Relaxed structures from a DFT study of an O vacancy near the interface of amorphous HfO2 on amorphous In3GaZn2O8

They can include metastable forms and reference structures, such as a clean host or a free molecule. Learned potentials proposed many of the starting structures, and made any amorphous part.

A periodic cell (Ga20Hf80In60O319Zn40, charge +2), relaxed in HSE06:
519
Lattice="11 11 0 -11 11 0 0 0 26.6804" pbc="T T T"
O 4.338 5.777 0.327
In 1.721 9.243 0.27
O 4.374 16.782 0.343
In 1.725 20.247 0.289
O -5.944 11.024 0.538
O 5.063 11.013 0.526
O -7.513 8.29 0.732
O 3.479 8.282 0.719
Ga 0.836 4.073 0.754
Ga 0.828 15.077 0.753
O -0.484 5.393 0.916
O -0.495 16.392 0.921
In -1.357 1.823 0.957
In -1.359 12.821 0.954
O 0.416 7.782 1.12
Zn -5.932 12.887 1.101
Zn 5.073 12.871 1.107
O 0.411 18.783 1.121
O -3.968 5.309 1.43
Zn -4.091 7.397 1.431
Zn 6.906 7.396 1.43
O -3.966 16.305 1.426
O -3.561 9.675 1.474
O 7.444 9.667 1.476
O -2.136 7.356 1.571
O -2.14 18.357 1.572
In -1.385 9.399 1.794
In -1.373 20.399 1.803
O 0.599 2.59 1.911
O 0.699 10.212 1.902
In 1.901 11.941 1.937
O 0.602 13.59 1.912
O 0.712 21.203 1.928
O 1.943 5.056 1.978
In -6.15 9.52 1.971
In 4.849 9.516 1.963
In -9.106 11.94 1.959
O 1.943 16.068 1.961
In 3.66 6.521 2.107
In 3.668 17.527 2.112
In -2.102 5.274 2.341
Zn -3.782 11.412 2.31
Zn 7.223 11.405 2.307
Ga 0.737 6.455 2.401
O -7.443 13.155 2.426
O 3.562 13.15 2.43
Zn -5.061 15.133 2.445
Zn 5.933 15.128 2.434
In -2.102 16.272 2.355
Ga 0.739 17.462 2.407
O -1.762 11.414 2.484
O 9.247 11.411 2.482
O -4.565 13.279 2.522
O 6.447 13.281 2.506
O -1.826 3.216 2.768
O -5.614 7.629 2.772
O 5.377 7.625 2.759
O -1.829 14.21 2.769
O 3.112 10.408 2.923
O -7.887 10.406 2.955
Zn 3.023 3.814 3.284
O 2.118 7.354 3.271
Zn 3.022 14.817 3.261
O 2.128 18.35 3.279
O 4.604 5.035 3.447
O 4.605 16.036 3.449
O 5.767 10.705 3.55
O -5.23 10.699 3.559
O -0.495 5.95 3.658
In 1.53 9.248 3.694
O -0.507 16.983 3.657
In 1.554 20.237 3.749
Zn 4.211 11.847 3.843
Zn -6.771 11.864 3.826
O -0.75 9.093 3.884
O -0.724 20.106 3.907
In -0.008 3.39 3.992
Zn -3.23 13.441 3.965
Zn 7.772 13.432 3.952
In -0.001 14.349 3.993
O -3.094 5.636 4.234
O -3.108 16.633 4.237
O 0.652 1.313 4.309
O 0.649 12.282 4.305
In -1.066 11.113 4.52
In 9.952 11.129 4.524
In -5.235 6.573 4.662
In 5.756 6.586 4.655
In -1.767 7.383 4.668
In -1.774 18.397 4.665
O 1.849 3.963 4.782
O 1.846 14.981 4.752
O -3.729 8.085 4.903
O 7.268 8.1 4.863
O -3.002 11.671 4.939
O 8.015 11.672 4.93
In -4.384 9.924 5.327
In 6.622 9.937 5.319
O -7.538 12.339 5.476
O 3.463 12.318 5.501
O -1.199 14.693 5.631
O -1.197 3.688 5.65
O 3.818 6.906 5.681
O 1.839 9.296 5.742
O -3.94 14.102 5.673
O 7.074 14.083 5.661
O 3.848 17.885 5.739
Ga -2.908 4.648 5.836
O -9.148 9.177 5.814
Ga -2.916 15.662 5.846
In 2.58 5.273 6.215
In 1.518 12.124 6.24
In -9.482 12.237 6.245
In 2.605 16.237 6.207
O -4.691 5.471 6.327
O 4.732 9.704 6.33
O -4.692 16.522 6.345
O -6.276 9.707 6.352
O -1.092 7.911 6.546
Ga 3.34 8.468 6.519
O -0.358 11.014 6.525
O 10.681 11.042 6.537
Ga -7.621 8.431 6.6
O -1.135 18.927 6.555
Zn 5.496 14.571 6.829
Ga -6.759 11.423 6.871
Ga 4.244 11.401 6.907
In -3.404 12.42 6.927
In 7.628 12.427 6.928
Zn -5.505 14.61 6.854
Zn 0.317 9.159 6.975
Zn 0.281 20.171 6.969
O -3.594 10.364 7.211
O 7.451 10.365 7.187
O -5.455 12.581 7.394
O 5.567 12.559 7.386
O 3.811 4.251 7.478
O -2.217 5.32 7.451
O 1.001 5.514 7.483
O 3.818 15.202 7.472
O -2.2 16.3 7.454
O 1.016 16.52 7.462
In -0.427 14.972 7.637
In -0.454 3.986 7.673
O 0.837 2.287 7.938
Ga -1.85 7.053 7.938
O -8.282 11.345 7.872
O 2.715 11.291 7.9
O 0.831 13.251 7.903
Ga -1.897 18.046 7.93
O -1.932 13.294 8.03
O -1.931 2.294 8.073
Zn -4.537 5.995 8.139
Zn -4.66 17.078 8.155
O 2.802 8.108 8.254
O -8.037 8.092 8.418
In -0.711 11.561 8.549
In 10.305 11.564 8.569
O -3.462 7.553 8.731
O 7.506 7.576 8.733
O 6.346 15.027 8.789
O -4.681 15.091 8.781
O 0.459 9.752 8.874
O 0.517 20.73 8.877
Zn 1.453 6.714 8.978
Zn 1.389 17.675 8.981
In -3.999 9.634 9.08
In 7.034 9.706 9.076
O -0.602 7.012 9.3
Zn 2.124 12.937 9.333
O -0.637 18.008 9.278
Zn -5.606 12.337 9.401
Zn 5.425 12.325 9.395
Zn -8.9 13.034 9.392
In 4.3 4.488 9.509
In 2.612 9.802 9.511
In -8.374 9.927 9.462
In 4.329 15.426 9.501
O -6.037 10.406 9.595
O 4.989 10.397 9.551
In -2.97 14.338 9.644
O -5.687 6.37 9.74
O -1.996 10.028 9.728
O 9.066 10.021 9.717
O 7.291 12.181 9.724
O -3.735 12.269 9.721
In -2.986 3.311 9.751
O -1.001 4.232 9.797
O 5.24 6.442 9.803
O -0.98 15.229 9.781
O 3.981 13.439 9.886
O -7.02 13.491 9.912
O 2.647 5.632 10.248
O 2.679 16.618 10.19
Ga -0.521 8.786 10.255
Ga -0.493 19.772 10.262
O -0.583 1.207 10.513
O -0.622 12.196 10.496
In -7.26 7.337 10.647
O 1.325 8.01 10.725
O -8.694 11.503 10.742
O 2.286 11.459 10.724
O 1.281 18.869 10.739
Ga -1.244 5.896 10.783
Ga -1.242 16.896 10.769
In -4.051 7.028 11.022
In 6.968 7.107 10.963
In 3.72 7.209 11.078
O -4.432 9.047 11.135
O 6.65 9.126 11.148
O 1.625 13.982 11.143
O -3.062 16.283 11.061
O 1.626 2.986 11.202
O -3.035 5.253 11.177
In -2.509 11.553 11.227
O -1.888 7.65 11.313
In 8.533 11.547 11.255
O -1.862 18.643 11.333
O -7.511 9.139 11.533
O 3.562 9.17 11.521
Ga 5.145 10.158 11.511
In -0.417 3.037 11.592
Ga -5.893 10.127 11.561
In -0.401 14.014 11.562
O -2.505 13.699 11.744
O -2.514 2.683 11.772
Zn -10.255 11.388 11.84
Zn 0.722 11.355 11.803
In -7.449 12.941 11.945
In 3.543 12.916 11.914
In 2.039 15.794 12.042
O -0.176 20.671 12.041
In 2.019 4.796 12.121
O -0.241 9.666 12.065
O 4.009 15.043 12.123
O 4.041 4.058 12.186
O -0.155 5.235 12.169
O -5.589 11.89 12.235
O 5.422 11.901 12.213
O -0.221 16.191 12.195
O -5.791 6.783 12.464
O 5.341 6.78 12.506
Zn -3.304 15.136 12.6
In 1.279 8.31 12.791
In 1.357 19.337 12.766
Zn -3 4.192 12.907
O -2.958 10.694 13.024
O -0.186 1.515 13.15
In -1.932 8.768 13.072
O 8.097 10.695 13.051
O -0.185 12.491 13.115
In -1.878 19.784 13.093
O 2.569 6.596 13.184
Ga 4.912 16.135 13.248
Ga 4.908 5.173 13.311
O 2.203 17.447 13.422
O 2.603 11.999 13.544
O -8.402 12.013 13.569
O -5.835 9.856 13.653
O 5.17 9.893 13.659
O 6.344 15.171 13.81
O -0.356 7.497 13.861
Zn -5.225 8.018 13.93
Zn 5.8 8.095 13.928
O 1.232 14.901 13.927
O -4.548 15.328 13.89
O -0.317 18.578 13.899
O 1.201 3.943 13.957
O -3.356 7.692 14.036
O 7.648 7.735 14.007
Hf -4.668 11.412 14.211
Hf 6.344 11.433 14.209
Zn -7.648 10.383 14.337
Zn 3.349 10.369 14.325
Hf 0.179 16.677 14.277
O -1.835 4.585 14.413
Hf -0.069 5.584 14.371
O 2.196 8.78 14.648
Zn -1.239 11.696 14.639
Hf 1.165 2.052 14.683
O -8.753 8.769 14.662
Zn 9.757 11.74 14.668
Hf 1.184 13.007 14.654
O 4.248 5.293 15.036
O 4.249 16.323 15.002
O 5.199 12.938 15.097
O -5.796 12.953 15.09
O -1.566 16.247 15.169
Hf 3.09 7.024 15.362
O -10.532 10.958 15.386
O 0.461 10.962 15.39
O -2.951 11.475 15.385
O 8.052 11.482 15.394
Hf 3.082 17.992 15.391
O -0.624 13.449 15.535
Zn -2.995 17.621 15.462
Zn -2.768 6.724 15.552
O -0.58 2.439 15.658
O -6.15 7.979 15.665
O 4.875 7.979 15.657
O 1.441 5.932 15.814
Hf -5.265 14.924 15.824
Hf 5.788 14.914 15.776
O 1.32 17.033 15.963
O -1.035 5.959 16.247
O -5.164 10.773 16.176
O 5.842 10.766 16.172
O -8.552 13.373 16.23
O 2.422 13.369 16.22
O -7.903 10.717 16.297
O 3.097 10.727 16.281
Hf -1.763 3.868 16.433
O -4.093 5.471 16.397
O -3.565 13.835 16.404
O 7.451 13.831 16.396
Hf -1.743 14.727 16.542
O -4.244 16.498 16.479
Hf -9.656 9.774 16.66
Hf 1.35 9.758 16.683
Hf 4.327 12.209 16.846
Hf -6.689 12.216 16.851
O 7.66 7.917 17.025
O -3.369 7.964 17.047
Hf -5.208 8.93 17.19
Hf 5.81 8.934 17.184
O 2.458 7.849 17.254
Hf -3.252 11.912 17.311
Hf 7.776 11.931 17.32
O 4.597 14.412 17.334
O 2.543 18.836 17.332
O -0.225 8.313 17.384
O -6.401 14.409 17.377
O -0.229 19.195 17.367
O 0.129 4.117 17.589
Hf 0.615 6.425 17.64
O 0.158 15.196 17.569
O -1.556 10.739 17.689
O 9.471 10.681 17.664
Hf 2.01 3.322 17.915
Hf 2.04 14.336 17.897
Hf 0.882 17.562 17.913
O -2.255 15.853 18.135
O -1.765 2.083 18.242
O -2.371 4.663 18.214
O -1.755 13.17 18.194
Hf -1.973 8.834 18.349
O -5.08 12.282 18.312
O 5.93 12.284 18.317
Hf -1.97 19.803 18.331
Hf -3.913 6.025 18.357
O 5.324 7.413 18.449
Hf -3.938 17.06 18.403
O -5.671 7.404 18.455
O -6.497 9.901 18.536
O 4.496 9.901 18.509
O -3.795 10.047 18.505
O 7.213 10.022 18.5
O -9.732 10.674 18.462
O 1.269 10.72 18.471
O 2.167 5.197 18.698
O -7.656 12.867 18.675
O 3.347 12.885 18.676
O 2.255 16.16 18.813
O 0.888 2.139 19.124
O 0.878 13.203 19.104
Hf -0.523 0.572 19.23
Hf -0.516 11.609 19.229
O 5.968 15.812 19.313
Hf -0.951 3.688 19.434
Hf 3.625 8.169 19.413
Hf -0.888 14.751 19.45
O -4.978 15.775 19.35
O -0.316 5.891 19.503
O -2.645 7.213 19.494
Hf -7.314 8.163 19.456
Hf -5.773 13.986 19.469
Hf 5.224 14.007 19.459
O -2.646 18.233 19.532
O -0.26 16.899 19.576
O 1.541 18.683 19.727
O 1.515 7.744 19.759
O -0.98 9.521 19.991
Hf -5.101 10.719 20.037
Hf 5.887 10.704 20.021
O -0.947 20.472 19.974
Hf -8.512 11.681 20.102
Hf 2.492 11.701 20.107
O -4.177 13.411 20.51
O 6.814 13.448 20.509
Hf 1.534 5.798 20.631
O 3.637 6.562 20.648
O -1.174 1.955 20.703
O -2.291 4.515 20.725
O -8.296 9.714 20.748
O 2.707 9.743 20.742
O -6.494 12.042 20.729
O 4.508 12.046 20.726
O -1.168 12.996 20.679
O -2.302 15.536 20.678
O 3.639 17.591 20.747
Hf 1.569 16.758 20.758
O -5.928 9.049 20.924
O 5.053 9.041 20.898
O 0.485 4.006 21.028
O -10.373 11.193 21.007
O 0.621 11.219 20.998
Hf -1.693 6.352 21.142
O 0.491 15.007 21.076
Hf 0.702 9.091 21.192
O -6.707 14.692 21.155
O 4.302 14.706 21.176
Hf -1.686 17.363 21.169
Hf 0.699 20.094 21.217
O -3.669 10.634 21.375
O 7.321 10.621 21.366
O -8.704 12.929 21.723
O 2.29 12.943 21.73
O 0.113 6.998 21.874
O 0.142 17.991 21.909
Hf -3.499 14.488 21.976
Hf 7.497 14.484 21.996
Hf 0.312 2.164 22.086
O -2.951 7.614 22.103
Hf 0.298 13.139 22.105
O -2.943 18.619 22.121
Hf 4.398 5.501 22.236
Hf 4.427 16.495 22.294
O -4.566 5.213 22.399
O -4.58 16.206 22.389
O 2.263 5.648 22.528
Hf -7.096 9.148 22.629
Hf 3.904 9.147 22.61
O 2.278 16.629 22.626
Hf -2.782 9.527 22.668
Hf 8.206 9.537 22.678
Hf -6.847 13.157 22.666
Hf 4.156 13.153 22.669
O 1.967 8.575 22.82
O -0.768 9.41 22.797
O 1.969 19.577 22.839
O -0.77 20.413 22.792
O -2.118 5.372 23.076
O -6.795 11.046 23.131
O 4.215 11.042 23.122
O -2.127 16.358 23.057
O -4.795 13.366 23.241
O -2.093 2.62 23.275
O -6.192 7.39 23.302
O 4.806 7.378 23.263
O 6.202 13.359 23.254
O -2.087 13.62 23.255
O 4.042 4.054 23.637
O 0.598 0.688 23.725
O 0.595 11.684 23.722
O 4.059 15.042 23.674
O 0.434 3.26 23.819
Hf -3.707 6.591 23.814
Hf 1.359 6.874 23.823
O 0.433 14.254 23.827
Hf -3.731 17.586 23.806
Hf 1.364 17.897 23.884
O -2.374 10.919 24.245
O 8.627 10.919 24.248
O -3.698 8.649 24.274
O 7.279 8.65 24.272
Hf -1.273 4.223 24.555
O -7.785 12.835 24.572
O 3.208 12.818 24.564
Hf -1.274 15.222 24.552
Hf -0.482 10.251 24.696
Hf -3.456 12.704 24.662
Hf 7.545 12.706 24.675
Hf -0.48 21.258 24.699
O 3.76 9.206 24.846
O -0.051 5.919 24.91
O -7.241 9.213 24.86
O -4.857 11.203 24.943
O 6.146 11.201 24.941
O -0.059 16.919 24.921
O -5.228 5.813 25.001
O 5.763 5.812 25.004
O 2.823 6.316 25.037
O 2.819 17.328 25.098
O 0.599 8.513 25.243
Hf 1.175 1.908 25.265
Hf -6.865 11.13 25.281
Hf 4.138 11.12 25.27
Hf 1.177 12.906 25.266
O 0.602 19.521 25.254
O -2.961 3.515 25.474
O -2.563 6.243 25.488
O -2.963 14.514 25.458
O -2.571 17.241 25.471
Hf 3.852 4.343 25.606
Hf -6.484 7.406 25.605
Hf 4.5 7.399 25.599
Hf 3.854 15.349 25.636
Hf -3.691 9.907 26.083
Hf 7.301 9.902 26.088
O -0.14 0.571 26.2
O -0.404 3.123 26.207
O -1.69 9.158 26.22
O -0.14 11.574 26.196
O -0.408 14.127 26.209
O -1.695 20.154 26.217
O 2.163 3.523 26.277
Zn -4.235 4.688 26.309
O 2.165 14.514 26.286
Zn -4.236 15.684 26.305
Hf -0.956 7.117 26.365
O -5.728 14.193 26.401
O 5.269 14.194 26.421
Hf -0.976 18.116 26.376
O -8.613 11.299 26.521
O 2.39 11.293 26.513
O -4.938 8.314 26.566
O 6.052 8.308 26.566
O -3.036 11.974 26.619
O 7.963 11.969 26.627
